Relaxed surfaces of Na5WVSe8 (C2)

Miller indices refer to the conventional cell with roughly a = 14.1 Å, b = 15.9 Å, c = 9.9 Å, beta = 134.8°. A slab's termination, or an adsorbate's site, needn't be the most stable one. Unless it was free, the lattice is the bulk crystal's, which may come from another functional.

A (010) slab (20 Na, 32 Se, 4 V and 4 W atoms), relaxed in r2SCAN+rVV10 with the first 24 atoms held:
60
Lattice="9.9718 0 0 0.0103 10.0919 0 0 0 29.6734" pbc="T T F"
Na 7.669 2.625 12.122
Na 2.313 7.467 12.122
Na 4.986 0 12.55
V 0 0 12.574
W 4.991 5.046 12.928
Na 2.264 2.611 13.341
Na 7.718 7.481 13.341
Se 8.089 0.298 13.849
Se 1.893 9.794 13.849
Se 6.856 4.722 14.265
Se 3.126 5.37 14.265
Se 4.717 1.886 15.444
Se 0.376 3.225 15.409
Se 9.606 6.866 15.409
Se 5.266 8.205 15.444
Na 7.765 2.251 16.11
Na 2.217 7.841 16.11
V 0.005 5.046 16.711
W 4.986 0 16.784
Na 4.991 5.046 16.893
Na 2.337 2.523 17.417
Na 7.645 7.569 17.417
Se 8.136 4.645 18.014
Se 1.847 5.447 18.014
Se 4.597 1.802 7.279
Se 5.385 8.29 7.279
Se 0.169 3.136 7.464
Se 9.813 6.956 7.464
Na 7.139 2.771 8.231
Na 2.843 7.321 8.231
V 4.986 0 8.576
W 0.005 5.046 8.778
Na 0 0 9.082
Na 2.654 2.487 9.326
Na 7.329 7.605 9.326
Se 6.847 0.385 9.917
Se 3.136 9.707 9.917
Se 8.075 4.872 10.114
Se 1.907 5.22 10.114
Se 0.343 1.849 11.286
Se 9.64 8.243 11.286
Se 4.701 3.14 11.606
Se 5.281 6.952 11.606
Se 6.871 0.251 18.119
Se 3.111 9.841 18.119
Se 4.714 3.193 19.267
Se 5.268 6.899 19.267
Se 0.29 1.912 19.723
Se 9.692 8.18 19.723
Na 7.343 2.439 20.192
Na 2.64 7.653 20.192
Na 0.005 5.046 20.312
V 4.991 5.046 20.595
W 0 0 21.055
Na 2.817 2.366 21.309
Na 7.165 7.726 21.309
Se 6.88 4.827 21.862
Se 3.103 5.265 21.862
Se 8.101 0.307 22.371
Se 1.881 9.785 22.371

A (10-1) slab (30 Na, 48 Se, 6 V and 6 W atoms), relaxed in r2SCAN+rVV10 with the first 30 atoms held:
90
Lattice="10.092 0 0 0 15.9975 0 0 0 29.4603" pbc="T T F"
Na 2.623 3.185 12.425
Na 7.567 8.48 12.396
Na 7.478 4.404 12.469
Na 2.249 7.173 12.521
Se 4.795 1.179 12.845
Se 0.296 4.911 12.848
Se 4.643 9.077 12.889
Se 0.322 13.326 12.865
Se 8.262 2.317 14.39
Se 6.866 6.471 14.358
Se 8.186 10.669 14.438
Se 6.932 14.506 14.459
V 0 3.636 14.73
V 5.046 7.773 14.73
Na 5.046 11.611 14.73
W 0 11.989 14.73
W 5.046 15.845 14.73
Na 0 15.955 14.73
Se 1.906 10.669 15.022
Se 3.16 14.506 15.001
Se 1.83 2.317 15.07
Se 3.226 6.471 15.103
Se 5.297 1.179 16.615
Se 9.796 4.911 16.613
Se 5.449 9.077 16.571
Se 9.77 13.326 16.595
Na 7.843 7.173 16.939
Na 7.469 3.185 17.035
Na 2.614 4.404 16.992
Na 2.525 8.48 17.064
Na 7.571 13.755 7.636
Se 10.031 9.179 7.695
Se 4.696 13.307 7.722
Se 0.217 0.899 7.837
Se 5.094 5.454 7.975
Na 6.953 8.97 8.089
Na 1.938 11.427 8.102
Na 2.975 15.704 8.192
Se 4.136 9.925 9.058
Se 3.484 2.366 9.423
Se 7.489 11.439 9.398
V 5.264 11.893 9.421
Se 1.218 13.787 9.539
Se 1.572 6.316 9.554
Na 0.3 3.302 9.671
W 5.135 3.971 9.731
W 10.022 7.945 9.666
V 10.048 15.691 9.715
Se 7.238 2.987 9.873
Se 7.945 6.911 9.939
Se 7.854 15.144 9.971
Na 4.514 7.387 10.129
Se 0.596 0.939 11.549
Se 0.316 9.312 11.513
Se 4.743 12.805 11.464
Se 4.672 5.091 11.75
Na 7.671 12.886 11.922
Na 2.796 15.005 11.928
Na 2.516 11.106 11.972
Na 7.612 0.887 12.059
Na 2.48 0.887 17.401
Na 7.576 11.106 17.488
Na 2.42 12.886 17.538
Na 7.296 15.005 17.532
Se 5.42 5.091 17.711
Se 9.496 0.939 17.911
Se 9.776 9.312 17.948
Se 5.349 12.805 17.997
Na 5.578 7.387 19.331
Se 2.147 6.911 19.521
Se 2.238 15.144 19.489
Se 2.854 2.987 19.588
W 4.957 3.971 19.73
V 0.043 15.691 19.745
Na 9.792 3.302 19.789
W 0.07 7.945 19.794
Se 8.52 6.316 19.906
Se 8.874 13.787 19.921
Se 6.608 2.366 20.037
V 4.828 11.893 20.04
Se 2.603 11.439 20.063
Se 5.956 9.925 20.402
Na 7.117 15.704 21.268
Na 3.139 8.97 21.371
Na 8.154 11.427 21.358
Se 4.998 5.454 21.485
Se 9.875 0.899 21.623
Se 5.396 13.307 21.738
Se 0.061 9.179 21.765
Na 2.521 13.755 21.824

A (021) slab (30 Na, 48 Se, 6 V and 6 W atoms), relaxed in r2SCAN+rVV10 with the first 30 atoms held:
90
Lattice="10.6936 0 0 0.1127 14.1798 0 0 0 30.5172" pbc="T T F"
Na 1.353 14.085 12.719
Na 7.044 6.766 12.939
Na 6.856 0.128 13.092
Se 4.028 0.945 13.141
Se 4.362 8.12 13.361
Se 9.182 4.986 13.628
Se 9.344 12.051 13.563
Na 3.819 3.371 14.707
Se 0.801 2.403 14.926
Se 0.881 9.354 15.049
Na 3.603 10.581 15.014
Se 7.81 1.885 15.147
Se 5.797 12.515 15.161
V 4.105 14.063 15.16
V 9.47 3.427 15.252
Se 7.815 8.999 15.259
W 9.581 10.517 15.3
W 4.314 6.971 15.395
Se 2.095 13.017 15.428
Se 6.031 5.416 15.46
Na 10.101 6.856 15.636
Se 2.29 5.838 15.677
Na 10.009 14.17 15.805
Se 4.208 1.416 16.852
Se 4.596 8.51 17.105
Se 9.397 4.436 17.308
Se 9.579 11.664 17.318
Na 6.67 3.014 17.499
Na 6.718 10.89 17.515
Na 1.647 3.405 17.799
Se 8.762 7.949 7.798
Na 0.843 6.951 7.948
Na 5.915 7.261 7.884
Se 8.909 0.97 8.048
Na 1.167 14.032 7.991
Se 3.403 5.334 8.174
Se 3.437 12.273 8.179
Na 8.272 10.464 9.264
Se 5.505 2.442 9.454
Se 1.777 9.177 9.482
Se 1.79 2.143 9.731
Se 5.433 9.525 9.686
W 3.578 3.639 9.799
V 3.458 10.675 9.783
Na 8.364 3.476 9.918
V 8.719 7.041 9.912
Se 10.632 12.378 10.043
W 9.005 14.027 10.068
Se 10.435 5.578 10.157
Se 6.775 5.895 10.227
Na 4.179 14.116 10.313
Se 6.943 12.98 10.42
Na 3.707 7.226 10.585
Se 8.824 8.679 11.515
Se 9.337 1.354 11.794
Se 3.617 4.589 11.926
Se 3.283 11.617 11.883
Na 0.697 10.056 12.073
Na 0.764 3.788 12.256
Na 6.3 10.573 12.448
Na 7.35 6.854 18.077
Na 2.399 13.794 18.275
Na 2.229 7.118 18.432
Se 10.099 7.969 18.511
Se 10.39 1.018 18.733
Se 4.651 4.955 18.902
Se 4.528 12.015 18.979
Na 10.639 10.485 19.833
Se 6.786 9.272 19.956
Na 9.481 3.558 20.239
Se 3.106 1.824 20.424
Se 6.825 2.223 20.418
Se 3.156 8.919 20.489
V 4.885 10.398 20.526
W 4.821 3.376 20.619
Se 1.043 5.467 20.623
V 10.075 7.061 20.614
W 10.379 14.137 20.823
Se 8.475 12.823 20.877
Se 8.106 6.03 20.962
Na 5.51 13.831 20.997
Na 5.245 6.94 21.115
Se 1.518 12.742 21.101
Se 10.381 8.727 22.197
Na 7.886 10.267 22.382
Se 10.193 1.561 22.496
Na 1.831 3.445 22.484
Se 5.084 11.297 22.631
Se 4.682 4.412 22.688
Na 2.204 10.315 22.726

A (22-1) slab (30 Na, 48 Se, 6 V and 6 W atoms), relaxed in r2SCAN+rVV10 with the first 30 atoms held:
90
Lattice="10.6887 0 0 -0.1128 14.1943 0 0 0 30.5082" pbc="T T F"
Na 5.897 7.144 12.716
Na 6.335 10.809 12.979
Na 6.244 3.486 13.147
Se 3.495 2.585 13.228
Se 3.449 9.564 13.271
Se 8.368 5.623 13.5
Se 8.634 12.703 13.669
Na 3.277 0.074 14.555
Se -0.067 8.294 14.843
Se 0.306 1.168 15.115
Na 2.699 7.156 15.143
Se 6.959 8.694 15.062
V 3.437 3.619 15.247
V 8.651 7.166 15.156
Se 5.081 5.212 15.343
W 3.436 10.716 15.296
Se 5.193 12.233 15.307
W 8.972 0.071 15.391
Se 7.221 1.619 15.361
Na 9.403 3.723 15.495
Se 1.431 4.636 15.539
Se 1.417 11.852 15.543
Na 9.047 10.618 15.835
Se 3.744 2.041 16.88
Se 3.671 9.215 17.05
Se 8.587 6.054 17.16
Se 8.837 13.185 17.44
Na 6 7.393 17.463
Na 5.865 14.079 17.555
Na 6.309 3.641 17.793
Se 8.281 9.748 7.896
Se 8.428 2.293 8.046
Na 0.552 3.744 7.987
Se 2.303 12.766 8.047
Na 10.497 0.004 8.144
Na 0.302 10.653 8.151
Se 2.788 5.622 8.292
Na 7.784 7.264 9.352
Se 4.803 0.923 9.608
Se 1.253 1.709 9.844
V 2.685 14.18 9.819
Se 9.892 5.277 9.924
Se 4.99 8.182 9.927
V 8.116 10.694 9.94
W 8.297 3.579 9.985
Se 1.234 8.703 10.047
W 2.953 7.104 10.067
Na 3.385 10.788 10.083
Se 6.229 4.61 10.16
Se 6.077 11.623 10.205
Se 9.698 12.355 10.197
Na 3.462 3.461 10.415
Na 7.302 14.178 10.37
Se 8.434 9.127 11.585
Se 2.545 13.027 11.814
Se 8.622 2.238 11.852
Se 2.844 5.965 12.085
Na 0.2 0.335 12.193
Na 10.631 6.964 12.243
Na 0.365 10.722 12.514
Na 1.227 0.242 18.043
Na 1.704 3.857 18.323
Na 1.376 10.649 18.37
Se 9.64 2.412 18.611
Se 9.294 9.753 18.683
Se 3.54 12.823 18.75
Se 4.07 5.604 18.988
Na 9.21 7.179 19.954
Se 6.022 1.146 20.175
Na 4.941 10.818 20.3
Na 8.644 0.009 20.446
Se 2.452 1.778 20.391
V 4.006 0.102 20.462
Se 6.345 8.161 20.529
Se 2.628 8.802 20.513
Se 0.236 12.516 20.503
W 9.47 3.551 20.643
Se 7.458 4.673 20.681
W 4.284 7.159 20.715
V 9.418 10.766 20.721
Se 0.513 5.115 20.769
Na 4.654 3.553 21.213
Se 7.453 11.644 21.313
Se 10.073 9.277 22.342
Na 1.801 10.981 22.296
Na 1.211 0.353 22.438
Se 9.523 2.087 22.438
Se 3.771 13.159 22.433
Na 1.299 7.151 22.593
Se 4.089 6.102 22.773
